Relaxed structures: F-43m CuI(110) on F-43m ZnTe(110)

1 cell of CuI(110) on 1 of ZnTe(110), with [1-10] along [1-10]; the film is strained by +1.7% and +1.7% in the plane and −1.4% along its normal. The learned potential PET-MAD placed the film on the substrate, for up to three pairs of terminations. DFT then relaxed up to 6 Å on each side of the interface, with the rest of the substrate held and the rest of the film rigid, and the same atoms of each slab alone.

The interface (9 Cu, 9 I, 9 Te and 9 Zn atoms), relaxed in r2SCAN+rVV10:
36
Lattice="4.303 0 0 0 6.0853 0 0 0 50.4" pbc="T T F"
Te 2.148 4.4 7.084
Zn 4.298 5.62 7.813
Zn 2.15 3.059 9.345
Te 4.3 1.528 9.45
Te 2.152 4.547 11.553
Zn 0.001 6.075 11.597
Te 0 1.521 13.72
Zn 2.151 3.043 13.72
Zn 0 0 15.871
Te 2.151 4.564 15.871
Te 0 1.521 18.023
Zn 2.151 3.043 18.023
Te 2.152 4.566 20.166
Zn 0.002 6.085 20.167
Te 0.001 1.535 22.311
Zn 2.153 3.061 22.324
Zn 0.001 5.967 24.328
Te 2.153 4.507 24.516
Cu 2.144 2.969 26.518
I 4.298 1.447 26.613
I 2.144 4.452 28.686
Cu 4.294 5.922 28.663
I 4.293 1.41 30.746
Cu 2.141 2.882 30.754
I 2.142 4.45 32.826
Cu 4.293 5.934 32.825
I 4.294 1.408 34.913
Cu 2.141 2.891 34.913
I 2.142 4.45 37
Cu 4.293 5.934 37
I 4.297 1.49 39.013
Cu 2.146 2.94 39.228
I 2.157 4.652 41.135
Cu 0.015 0.128 41.219
Cu 2.122 2.279 42.127
I 4.275 1.565 43.316

The strained slab of F-43m CuI(110) alone (9 Cu and 9 I atoms), relaxed in r2SCAN+rVV10:
18
Lattice="4.303 0 0 0 6.0853 0 0 0 30.24" pbc="T T F"
I 4.038 1.617 6.745
Cu 1.854 2.308 7.984
Cu 0.319 0.208 8.773
I 2.313 4.689 8.879
Cu 2.109 2.951 10.742
I 4.288 1.507 11.006
I 2.142 4.45 13.005
Cu 4.293 5.934 13.005
I 4.294 1.408 15.092
Cu 2.141 2.891 15.092
I 2.142 4.45 17.179
Cu 4.293 5.934 17.179
I 4.297 1.49 19.192
Cu 2.146 2.94 19.407
I 2.157 4.652 21.314
Cu 0.015 0.128 21.399
Cu 2.122 2.279 22.306
I 4.275 1.565 23.495
